Relaxed crystal structures

KNa(N3)2 (P4/mcc), relaxed in r2SCAN:
{"group": "P4/mcc", "cell": {"a": 5.904, "c": 6.56}, "sites": [["Na", "2a", 0, 0, 0.25], ["K", "2c", 0.5, 0.5, 0.25], ["N", "4e", 0, 0.5, 0], ["N", "8m", 0.1276, 0.3472, 0]]}

KNa(N3)2 (P4/mcc), relaxed in PBEsol:
{"group": "P4/mcc", "cell": {"a": 5.884, "c": 6.604}, "sites": [["Na", "2a", 0, 0, 0.25], ["K", "2c", 0.5, 0.5, 0.25], ["N", "4e", 0, 0.5, 0], ["N", "8m", 0.13, 0.3472, 0]]}

KNa(N3)2 (I422), relaxed in r2SCAN:
{"group": "I422", "cell": {"a": 5.92, "c": 6.658}, "sites": [["Na", "2a", 0, 0, 0], ["K", "2b", 0, 0, 0.5], ["N", "4d", 0, 0.5, 0.25], ["N", "8j", 0.1403, 0.6403, 0.25]]}

KNa(N3)2 (P4/nbm), relaxed in r2SCAN:
{"group": "P4/nbm", "origin": 1, "cell": {"a": 5.856, "c": 6.697}, "sites": [["Na", "2a", 0, 0, 0], ["K", "2b", 0, 0, 0.5], ["N", "4h", 0, 0.5, 0.2247], ["N", "8m", 0.1418, 0.6418, 0.2241]]}

KNa(N3)2 (Cmme), relaxed in r2SCAN:
{"group": "Cmme", "cell": {"a": 6.556, "b": 8.354, "c": 8.414}, "sites": [["Na", "4a", 0.25, 0, 0], ["K", "4b", 0.25, 0, 0.5], ["N", "4g", 0, 0.25, 0.2442], ["N", "4g", 0, 0.25, 0.1049], ["N", "4g", 0, 0.25, 0.3841], ["N", "4g", 0, 0.25, 0.771], ["N", "8m", 0, 0.1093, 0.7719]]}
